Relaxed structures from a DFT study of an O vacancy near the interface of SiO2 on Si(001) (model 2)

They can include metastable forms and reference structures, such as a clean host or a free molecule. Learned potentials proposed many of the starting structures, and made any amorphous part.

A periodic cell (H6O83Si167), relaxed in r2SCAN:
256
Lattice="12.1738 0 0 0 12.1738 0 0.0833 -0.0539 29.9199" pbc="T T T"
H 12.132 8.165 0.053
Si 9.067 6.943 0.198
Si 7.024 10.745 0.546
Si 4.093 5.258 0.666
O 7.857 7.935 0.66
Si 0.928 0.407 0.831
O 8.6 5.575 0.931
H 3.526 1.235 1.137
Si 10.046 3.007 1.094
O 3.871 6.809 1.07
Si 11.164 7.752 1.086
Si 4.913 1.763 1.233
Si 0.009 4.098 1.214
O 2.042 11.426 1.161
Si 10.903 11.642 1.27
Si 7.319 8.838 1.942
O 2.986 9.105 1.903
Si 6.145 0.052 2.226
Si 8.727 4.595 2.239
Si 1.126 2.342 2.303
Si 4.732 3.768 2.372
Si 3.54 7.654 2.429
Si 9.914 1.152 2.492
Si 12.05 6.067 2.466
Si 10.993 9.65 2.47
Si 2.51 10.568 2.473
Si 6.732 4.28 3.546
Si 5.588 8.004 3.522
Si 9.031 9.187 3.63
Si 4.35 11.502 3.634
Si 7.925 0.663 3.651
Si 2.952 3.013 3.688
Si 1.791 6.679 3.715
Si 10.27 5.462 3.829
Si 0.631 10.224 3.842
Si 11.642 1.818 3.885
Si 6.125 6.131 4.916
Si 3.673 1.172 4.991
Si 7.303 2.483 5.005
Si 4.937 9.718 5.035
Si 8.489 10.994 5.033
Si 2.388 4.844 5.067
Si 9.637 7.352 5.061
Si 0.044 12.111 5.143
Si 10.968 3.661 5.171
Si 1.219 8.433 5.185
Si 4.286 5.487 6.331
Si 1.889 0.568 6.436
Si 5.482 1.838 6.37
Si 9.107 3.041 6.442
Si 7.854 6.71 6.425
Si 3.1 9.098 6.425
Si 6.701 10.366 6.427
Si 10.331 11.544 6.422
Si 0.613 4.276 6.504
Si 11.498 7.892 6.454
Si 4.878 3.667 7.742
Si 6.09 0.021 7.763
Si 9.734 1.201 7.781
Si 1.246 2.405 7.793
Si 8.498 4.88 7.786
Si 12.141 6.094 7.842
Si 3.678 7.278 7.775
Si 7.277 8.538 7.794
Si 10.934 9.734 7.805
Si 2.479 10.926 7.798
Si 7.917 0.595 9.135
Si 11.58 1.786 9.142
Si 3.062 3.045 9.143
Si 0.617 10.337 9.142
Si 6.686 4.259 9.151
Si 10.316 5.469 9.179
Si 1.831 6.719 9.153
Si 5.463 7.928 9.164
Si 9.105 9.129 9.155
Si 4.285 11.584 9.152
Si 3.657 1.216 10.531
Si 7.287 2.4 10.495
Si 10.94 3.608 10.49
Si 2.44 4.878 10.493
Si 6.101 6.109 10.509
Si 9.723 7.323 10.521
Si 1.22 8.54 10.541
Si 4.868 9.772 10.526
Si 8.526 10.96 10.52
Si 12.192 12.142 10.538
Si 9.115 2.971 11.845
Si 0.593 4.258 11.823
Si 1.843 0.582 11.918
Si 5.483 1.803 11.899
Si 4.278 5.488 11.85
Si 7.912 6.737 11.893
Si 11.537 7.941 11.893
Si 3.038 9.201 11.901
Si 6.697 10.388 11.877
Si 10.364 11.517 11.903
Si 8.501 4.827 13.138
Si 9.714 1.151 13.246
Si 1.221 2.456 13.192
Si 4.91 3.664 13.218
Si 12.112 6.07 13.175
Si 3.688 7.346 13.166
Si 7.356 8.62 13.251
Si 6.036 12.147 13.307
Si 10.977 9.733 13.355
Si 2.423 10.961 13.391
Si 1.8 6.751 14.404
Si 11.566 1.828 14.527
Si 3.073 3.05 14.525
Si 10.265 5.42 14.528
Si 5.519 7.974 14.532
Si 7.882 0.541 14.637
Si 6.751 4.259 14.586
Si 9.138 9.187 14.746
Si 0.585 10.365 14.809
Si 4.265 11.519 14.789
Si 2.534 4.992 15.713
Si 6.36 6.218 15.832
Si 7.433 2.443 15.933
Si 10.919 3.606 15.904
Si 9.405 7.129 15.907
Si 3.656 1.307 15.995
Si 1.165 8.361 16.002
Si 12.117 0.162 16.074
Si 4.862 9.576 16.145
Si 8.489 11.015 16.199
O 7.868 6.671 16.472
Si 0.611 4.49 16.992
Si 4.231 6.045 17.028
Si 5.571 1.985 17.226
Si 11.501 7.296 17.158
Si 10.07 0.324 17.332
Si 3.217 8.225 17.323
Si 1.782 0.907 17.374
Si 9.299 2.666 17.422
O 12.136 5.865 17.648
Si 6.756 9.962 17.563
O 5.435 3.371 18.079
O 5.921 0.827 18.302
H 2.161 11.947 18.255
Si 1.514 3.004 18.526
O 11.364 8.101 18.554
Si 4.334 4.404 18.669
O 2.997 3.539 18.944
O 3.012 8.498 18.936
Si 5.977 11.576 19.047
O 9.874 10.143 19.19
Si 7.309 8.38 19.349
O 8.859 7.814 19.438
O 6.267 7.118 19.461
Si 10.451 11.633 19.457
Si 10.256 8.635 19.576
O 4.491 11.285 19.639
O 0.684 3.026 19.915
Si 8.92 3.133 19.903
O 12.03 11.635 19.886
O 4.872 4.941 20.093
O 7.908 1.916 20.24
O 7.002 11.671 20.307
Si 2.954 8.293 20.544
O 10.363 2.801 20.569
Si 5.421 6.356 20.637
H 7.09 9.175 20.579
O 9.604 -0.005 20.738
O 2.306 0.013 20.809
O 8.286 4.397 20.756
Si 8.077 0.488 20.986
O 4.133 7.273 21.032
O 1.464 7.826 20.978
O 11.003 8.67 21.001
Si 3.619 11.238 20.994
Si 11.869 2.742 21.14
Si 0.729 12.089 21.186
O 3.189 9.711 21.268
O 0.111 1.3 21.738
Si 12.211 7.886 21.747
O 11.672 6.366 21.834
O 6.421 5.94 21.852
Si 7.443 4.698 22.14
O 4.529 11.702 22.237
O 12.015 3.805 22.328
O 0.653 10.983 22.333
H 7.851 0.561 22.431
O 6.674 3.343 22.631
Si 11.957 5.27 22.973
O 0.153 8.613 23.202
O 8.38 5.128 23.4
Si 12.231 10.189 23.586
O 5.002 1.576 23.708
O 1.181 5.679 23.652
Si 4.598 0.02 23.768
O 10.71 10.706 23.804
Si 6.171 2.636 24.008
O 10.856 5.373 24.138
O 3.143 11.95 24.441
Si 9.439 4.781 24.584
O 5.703 11.409 24.632
O 9.607 3.173 24.736
O 7.374 1.863 24.785
O 8.197 10.66 24.773
O 5.638 6.367 24.931
O 0.969 10.496 24.896
O 5.551 3.772 24.964
O 3.266 5.21 24.965
O 6.323 8.89 24.968
Si 9.725 11.09 25.028
Si 1.678 5.369 25.147
O 9.694 0.534 25.219
Si 8.867 1.915 25.426
Si 4.779 5.092 25.438
Si 6.721 10.405 25.358
Si 2.397 10.99 25.5
O 1.011 3.951 25.604
Si 6.038 7.606 25.885
O 3.329 9.719 25.867
O 9.087 5.457 26.013
O 1.288 6.605 26.135
O 10.282 10.178 26.239
O 2.941 2.43 26.548
O 0.47 1.536 26.815
Si 1.406 2.885 26.764
O 7.342 7.256 26.773
O 4.819 7.88 26.909
O 2.167 11.741 26.911
O 8.773 2.216 27.011
O 6.665 10.551 26.99
O 4.75 5.118 27.057
H 3.65 2.615 27.174
Si 8.245 6.016 27.275
Si 3.715 8.988 27.269
Si 1.077 7.409 27.533
O 11.998 8.477 27.458
Si 11.123 9.858 27.568
Si 0.907 0.213 27.681
O 7.298 4.793 27.781
O 12.013 11.186 27.849
O 2.398 8.289 27.892
O 5.415 2.899 28.081
O 1.17 3.66 28.147
Si 5.756 4.492 28.137
O 5.462 0.278 28.286
O 4.412 10.023 28.318
Si 5.816 10.855 28.367
O 9.294 0.142 28.494
Si 8.871 1.708 28.527
O 9.151 6.567 28.509
O 0.896 6.254 28.675
O 10.012 9.773 28.773
Si 5.848 1.659 29.048
O 1.262 0.732 29.178
O 7.445 1.79 29.278
Si 1.294 4.781 29.282
O 9.856 2.643 29.404
O 5.454 5.132 29.581
Si 9.394 11.086 29.586
O 2.855 4.745 29.767

A periodic cell (H6O83Si167, charge +1, net moment 1 μB), relaxed in r2SCAN:
256
Lattice="12.1738 0 0 0 12.1738 0 0.0833 -0.0539 29.9199" pbc="T T T"
H 12.143 8.158 0.052
Si 9.073 6.936 0.17
Si 7.024 10.736 0.527
Si 4.11 5.247 0.622
O 7.862 7.917 0.656
Si 0.921 0.4 0.813
O 8.611 5.557 0.889
H 3.513 1.231 1.107
Si 10.053 3 1.076
O 3.858 6.789 1.054
Si 11.162 7.746 1.072
Si 4.902 1.752 1.201
Si 0.018 4.098 1.194
O 2.027 11.414 1.156
Si 10.896 11.637 1.264
Si 7.311 8.83 1.92
O 2.964 9.09 1.9
Si 6.132 0.043 2.204
Si 8.723 4.591 2.21
Si 1.116 2.335 2.289
Si 4.727 3.759 2.341
Si 3.528 7.638 2.409
Si 9.899 1.145 2.479
Si 12.04 6.06 2.454
Si 10.975 9.64 2.46
Si 2.494 10.556 2.464
Si 6.721 4.277 3.522
Si 5.575 7.997 3.512
Si 7.905 0.662 3.638
Si 9.011 9.184 3.627
Si 4.337 11.498 3.621
Si 2.944 3.013 3.664
Si 1.773 6.67 3.708
Si 10.253 5.46 3.813
Si 0.605 10.222 3.839
Si 11.625 1.819 3.871
Si 6.107 6.124 4.901
Si 3.651 1.17 4.976
Si 7.279 2.483 4.991
Si 9.614 7.346 5.049
Si 4.913 9.711 5.021
Si 8.461 10.993 5.024
Si 2.373 4.835 5.055
Si 12.187 12.109 5.136
Si 10.944 3.659 5.161
Si 1.196 8.425 5.174
Si 4.262 5.488 6.32
Si 1.863 0.579 6.423
Si 5.456 1.841 6.359
Si 9.078 3.045 6.433
Si 7.824 6.71 6.42
Si 11.466 7.894 6.45
Si 3.068 9.103 6.418
Si 6.672 10.368 6.424
Si 10.3 11.55 6.422
Si 0.588 4.28 6.492
Si 4.848 3.668 7.732
Si 6.05 0.021 7.759
Si 9.694 1.206 7.78
Si 1.214 2.409 7.785
Si 8.467 4.882 7.782
Si 12.114 6.095 7.834
Si 3.642 7.278 7.761
Si 7.241 8.537 7.788
Si 10.897 9.735 7.8
Si 2.439 10.93 7.787
Si 7.876 0.603 9.137
Si 11.543 1.799 9.135
Si 3.029 3.059 9.135
Si 6.646 4.265 9.148
Si 1.793 6.729 9.148
Si 0.58 10.35 9.139
Si 4.241 11.595 9.147
Si 10.278 5.48 9.176
Si 5.411 7.939 9.155
Si 9.062 9.137 9.155
Si 12.147 -0.019 10.531
Si 3.618 1.229 10.523
Si 7.239 2.407 10.498
Si 10.902 3.619 10.489
Si 2.399 4.886 10.489
Si 6.043 6.117 10.494
Si 9.683 7.333 10.52
Si 1.178 8.548 10.532
Si 4.81 9.775 10.525
Si 8.473 10.965 10.523
Si 9.071 2.985 11.848
Si 0.549 4.275 11.826
Si 1.805 0.603 11.905
Si 5.433 1.818 11.914
Si 4.224 5.494 11.859
Si 7.839 6.762 11.868
Si 11.496 7.967 11.888
Si 2.981 9.206 11.908
Si 6.631 10.406 11.878
Si 10.317 11.535 11.897
Si 8.408 4.853 13.102
Si 1.182 2.468 13.189
Si 4.846 3.673 13.239
Si 12.061 6.094 13.169
Si 3.627 7.343 13.182
Si 7.279 8.63 13.243
Si 5.984 -0.012 13.323
Si 9.669 1.161 13.252
Si 10.938 9.76 13.352
Si 2.379 10.984 13.376
Si 1.735 6.754 14.435
Si 11.532 1.847 14.53
Si 10.161 5.481 14.469
Si 3.007 3.052 14.565
Si 6.69 4.277 14.599
Si 5.45 7.978 14.552
Si 7.834 0.572 14.656
Si 9.067 9.231 14.705
Si 0.55 10.43 14.801
Si 4.208 11.522 14.801
Si 10.781 3.654 15.796
Si 2.459 4.985 15.77
Si 6.284 6.221 15.865
Si 9.312 7.189 15.86
Si 3.586 1.29 16.03
Si 7.38 2.474 15.958
Si 1.141 8.436 15.979
Si 12.104 0.213 16.122
Si 4.824 9.588 16.167
Si 8.461 11.036 16.198
O 7.8 6.704 16.463
Si 0.406 4.602 16.908
Si 4.135 6.013 17.105
Si 11.41 7.458 17.059
Si 5.505 1.968 17.231
Si 3.178 8.233 17.349
Si 10.048 0.335 17.355
Si 9.283 2.688 17.408
Si 1.787 0.824 17.515
O 12.013 6.01 17.486
Si 6.752 9.962 17.559
O 5.226 3.319 18.088
H 2.187 11.713 18.146
O 0.486 3.68 18.231
O 5.94 0.833 18.299
O 11.312 8.243 18.466
Si 4.195 4.35 18.785
O 3.013 8.511 18.961
Si 1.464 2.7 19.072
Si 6.033 11.587 19.056
O 2.876 3.512 19.246
Si 7.302 8.36 19.331
O 9.799 10.175 19.274
O 6.277 7.081 19.421
O 8.857 7.812 19.428
Si 10.458 11.638 19.494
Si 10.237 8.662 19.575
O 4.561 11.264 19.657
Si 9.109 3.147 19.893
O 12.052 11.589 19.866
O 4.902 4.893 20.127
O 8.079 1.947 20.247
O 7.087 11.72 20.285
O 10.636 2.812 20.37
Si 5.471 6.317 20.626
Si 2.998 8.268 20.569
H 7.053 9.153 20.559
O 9.685 0.02 20.812
O 8.501 4.38 20.813
O 2.345 12.109 20.777
Si 8.152 0.521 21.008
Si 12.156 2.665 20.973
O 4.178 7.231 21.021
O 1.506 7.82 21.007
O 11.037 8.632 20.967
Si 3.68 11.199 21.005
Si 0.771 12.007 21.17
O 3.281 9.67 21.303
O 0.203 1.24 21.725
Si 12.232 7.857 21.741
O 6.527 5.907 21.794
O 11.713 6.332 21.794
O 0.135 3.8 22.111
Si 7.552 4.677 22.133
O 4.567 11.707 22.241
O 0.687 10.896 22.304
H 7.867 0.595 22.44
O 6.761 3.322 22.601
Si 12.071 5.197 22.874
O 0.135 8.566 23.208
O 8.421 5.124 23.433
O 1.241 5.667 23.62
Si 0.08 10.146 23.583
O 5.026 1.593 23.683
Si 4.626 0.035 23.77
O 10.748 10.701 23.802
Si 6.217 2.632 23.976
O 10.947 5.182 24.02
O 3.17 11.955 24.439
Si 9.517 4.729 24.567
O 5.735 11.434 24.637
O 9.623 3.124 24.747
O 8.224 10.644 24.747
O 7.39 1.83 24.77
O 5.611 3.788 24.919
O 5.642 6.384 24.878
O 6.335 8.902 24.933
O 1.012 10.46 24.876
O 3.299 5.178 24.962
Si 9.75 11.064 25.023
Si 1.71 5.348 25.123
O 9.712 0.502 25.247
Si 6.747 10.408 25.338
Si 8.872 1.876 25.432
Si 4.822 5.093 25.402
Si 2.431 10.973 25.486
O 1.051 3.925 25.576
Si 6.078 7.605 25.84
O 3.38 9.71 25.844
O 9.221 5.448 25.997
O 1.306 6.578 26.114
O 10.297 10.134 26.227
O 2.954 2.386 26.604
O 7.411 7.232 26.674
O 0.491 1.515 26.791
Si 1.419 2.868 26.754
O 4.89 7.88 26.903
O 2.181 11.707 26.903
O 8.749 2.19 27.014
O 4.814 5.119 27.021
O 6.698 10.541 26.973
H 3.674 2.688 27.168
Si 8.316 6.012 27.219
Si 3.762 8.972 27.244
Si 1.112 7.394 27.508
O 12.034 8.465 27.451
Si 11.145 9.836 27.556
Si 0.922 0.195 27.661
O 7.359 4.803 27.745
O 12.019 11.175 27.832
O 2.443 8.263 27.853
O 5.479 2.908 28.06
O 1.139 3.659 28.124
Si 5.817 4.502 28.108
O 5.49 0.277 28.259
O 4.436 10.017 28.3
Si 5.836 10.853 28.338
O 9.303 0.121 28.485
Si 8.877 1.685 28.526
O 9.176 6.588 28.48
O 0.927 6.255 28.666
O 10.035 9.753 28.766
Si 5.869 1.656 29.026
O 1.261 0.717 29.164
O 7.463 1.764 29.304
Si 1.31 4.774 29.256
O 9.872 2.624 29.39
O 5.484 5.14 29.551
Si 9.405 11.062 29.57
O 2.88 4.719 29.718

A periodic cell (H6O83Si167, charge +2), relaxed in HSE06:
256
Lattice="12.1738 0 0 0 12.1738 0 0.0833 -0.0539 29.9199" pbc="T T T"
H 12.057 8.128 0.071
Si 9.039 6.954 0.314
Si 4.097 5.249 0.644
Si 7.06 10.743 0.559
Si 0.945 0.413 0.843
O 7.8 7.899 0.763
O 8.596 5.545 0.967
H 3.54 1.224 1.12
O 3.847 6.783 1.08
Si 4.925 1.75 1.243
Si 10.075 3.01 1.17
Si 11.137 7.751 1.155
O 2.045 11.427 1.177
Si 0.022 4.115 1.258
Si 10.926 11.643 1.295
O 2.961 9.086 1.906
Si 7.289 8.855 2.002
Si 6.154 0.04 2.231
Si 1.129 2.34 2.316
Si 8.727 4.58 2.283
Si 4.742 3.763 2.357
Si 3.521 7.64 2.429
Si 9.921 1.134 2.523
Si 12.038 6.067 2.516
Si 10.984 9.658 2.506
Si 2.505 10.552 2.476
Si 5.558 8.002 3.536
Si 6.721 4.262 3.557
Si 4.348 11.483 3.624
Si 7.922 0.649 3.663
Si 2.96 3.006 3.677
Si 1.784 6.671 3.733
Si 9.018 9.191 3.656
Si 11.648 1.805 3.899
Si 10.257 5.452 3.862
Si 0.628 10.216 3.856
Si 6.103 6.115 4.908
Si 3.662 1.153 4.973
Si 7.281 2.462 5.007
Si 4.907 9.706 5.04
Si 8.468 10.986 5.049
Si 2.372 4.821 5.06
Si 9.611 7.344 5.07
Si 10.948 3.637 5.181
Si 1.197 8.418 5.192
Si 0.03 12.095 5.15
Si 4.266 5.461 6.316
Si 1.878 0.55 6.423
Si 5.459 1.806 6.358
Si 9.083 3.011 6.439
Si 7.825 6.685 6.416
Si 11.471 7.872 6.449
Si 3.073 9.082 6.421
Si 6.676 10.34 6.422
Si 10.312 11.525 6.421
Si 0.596 4.252 6.495
Si 6.057 -0.013 7.748
Si 4.844 3.633 7.716
Si 3.645 7.25 7.748
Si 9.699 1.17 7.776
Si 1.216 2.375 7.775
Si 8.461 4.848 7.77
Si 12.106 6.065 7.821
Si 7.241 8.505 7.776
Si 10.901 9.709 7.793
Si 2.446 10.904 7.782
Si 7.878 0.551 9.119
Si 11.548 1.75 9.119
Si 3.03 3.011 9.114
Si 6.644 4.215 9.123
Si 1.794 6.692 9.115
Si 5.426 7.887 9.133
Si 9.067 9.091 9.128
Si 0.583 10.31 9.118
Si 4.253 11.541 9.126
Si 10.278 5.431 9.153
Si 2.391 4.848 10.442
Si 3.619 1.171 10.485
Si 7.234 2.353 10.466
Si 10.894 3.564 10.459
Si 6.04 6.058 10.466
Si 9.68 7.283 10.484
Si 1.183 8.505 10.5
Si 4.82 9.72 10.49
Si 8.469 10.906 10.495
Si 12.143 12.104 10.511
Si 9.063 2.919 11.805
Si 0.549 4.225 11.768
Si 4.209 5.45 11.807
Si 7.851 6.689 11.823
Si 11.5 7.905 11.839
Si 6.636 10.328 11.849
Si 1.814 0.519 11.862
Si 5.424 1.761 11.865
Si 3.001 9.134 11.862
Si 10.309 11.453 11.864
Si 1.214 2.414 13.096
Si 8.438 4.786 13.062
Si 12.074 6.038 13.115
Si 9.643 1.083 13.197
Si 4.818 3.622 13.162
Si 3.615 7.281 13.15
Si 7.267 8.532 13.197
Si 10.927 9.672 13.312
Si 2.387 10.89 13.327
Si 5.94 12.091 13.261
Si 11.572 1.707 14.383
Si 10.199 5.409 14.422
Si 1.73 6.684 14.399
Si 3.005 3.002 14.502
Si 6.66 4.264 14.48
Si 5.442 7.897 14.513
Si 7.797 0.442 14.598
Si 9.06 9.073 14.647
Si 0.574 10.265 14.734
Si 4.184 11.454 14.77
Si 10.969 3.577 15.667
Si 2.454 4.922 15.719
Si 7.189 2.421 15.807
Si 6.272 6.15 15.833
Si 12.158 0.066 15.946
Si 9.316 7.058 15.859
Si 3.533 1.242 15.971
Si 1.082 8.289 15.991
Si 4.77 9.498 16.108
Si 8.38 10.837 16.105
O 7.794 6.591 16.439
Si 9.341 2.237 16.599
Si 0.513 4.448 16.991
Si 10.088 0.03 17.081
Si 4.131 5.946 17.074
Si 11.375 7.26 17.129
Si 5.391 1.942 17.231
Si 3.136 8.155 17.297
Si 1.671 0.915 17.4
Si 6.653 9.853 17.541
O 11.976 5.805 17.58
O 6.004 0.775 18.162
O 5.041 3.188 18.212
H 2.062 11.946 18.258
O 11.204 8.038 18.538
Si 1.209 2.992 18.64
Si 4.057 4.338 18.801
O 2.966 8.482 18.902
Si 5.953 11.555 18.958
O 2.626 3.636 19.195
O 9.89 10.172 19.234
Si 10.486 11.666 19.306
Si 7.175 8.352 19.414
O 8.743 7.888 19.538
O 6.231 7.021 19.622
Si 10.179 8.638 19.604
O 4.474 11.394 19.596
O 0.064 2.925 19.836
O 12.03 11.766 19.81
O 4.739 4.885 20.177
O 7.025 11.699 20.18
O 9.598 0.242 20.431
O 7.773 2.053 20.535
Si 2.886 8.334 20.51
H 6.872 9.203 20.588
Si 5.262 6.31 20.719
O 2.297 0.065 20.8
Si 8.08 0.465 20.904
O 3.999 7.262 21.039
O 1.392 7.935 20.952
O 10.929 8.645 21.02
Si 3.613 11.289 20.955
O 8.338 4.743 21.206
O 3.21 9.753 21.188
Si 0.718 12.117 21.153
Si 11.72 2.721 21.364
Si 8.526 3.152 21.4
O 10.07 2.788 21.541
O 0.113 1.288 21.822
Si 12.17 7.926 21.766
O 11.71 6.384 21.855
O 6.143 5.935 22.076
O 0.618 10.926 22.199
O 4.536 11.724 22.197
O 0.082 3.862 22.34
H 8.001 0.316 22.364
Si 7.41 5.085 22.523
O 7.276 3.334 22.752
Si 12.026 5.311 23
O 0.116 8.653 23.217
O 5.237 1.577 23.548
Si 0.104 10.242 23.556
Si 4.71 0.036 23.718
O 1.187 5.785 23.733
O 8.237 5.487 23.824
O 10.792 10.826 23.816
Si 6.351 2.595 24.048
O 10.826 5.354 24.066
O 5.818 11.409 24.546
O 3.292 12.063 24.473
O 5.666 3.902 24.649
O 9.499 3.283 24.774
Si 9.476 4.906 24.768
O 1.105 10.593 24.777
O 8.293 10.739 24.802
O 3.311 5.18 24.93
O 5.631 6.451 24.873
O 7.421 1.83 24.953
O 6.45 8.915 24.969
Si 9.819 11.16 25.063
Si 1.735 5.391 25.19
O 9.79 0.614 25.255
Si 4.841 5.127 25.343
Si 6.814 10.437 25.356
Si 8.947 1.961 25.536
Si 2.49 11.074 25.48
O 1.043 3.975 25.602
Si 6.092 7.637 25.872
O 3.393 9.79 25.865
O 9.326 5.523 26.234
O 1.391 6.603 26.207
O 10.387 10.219 26.235
O 2.959 2.55 26.615
O 7.384 7.211 26.735
O 0.494 1.571 26.844
Si 1.401 2.936 26.803
O 4.904 5.055 26.94
O 4.874 7.926 26.883
O 2.203 11.813 26.878
O 6.708 10.596 26.973
O 8.892 2.272 27.098
H 3.611 2.593 27.318
Si 3.774 9.037 27.26
Si 8.306 6.059 27.38
O 12.066 8.502 27.474
Si 1.148 7.442 27.58
Si 11.19 9.88 27.589
Si 0.952 0.246 27.695
O 7.377 4.804 27.823
O 2.465 8.34 27.888
O 12.085 11.201 27.863
O 5.49 2.902 28.096
Si 5.824 4.491 28.125
O 1.089 3.733 28.153
O 5.532 0.299 28.293
O 4.476 10.053 28.312
Si 5.879 10.88 28.372
O 9.328 0.155 28.53
Si 8.933 1.72 28.608
O 9.132 6.668 28.617
O 0.963 6.315 28.739
O 10.06 9.798 28.765
Si 5.902 1.667 29.078
O 1.303 0.748 29.194
O 7.495 1.808 29.321
Si 1.293 4.813 29.318
O 9.913 2.643 29.481
O 5.429 5.173 29.52
Si 9.434 11.086 29.608
O 2.861 4.707 29.76
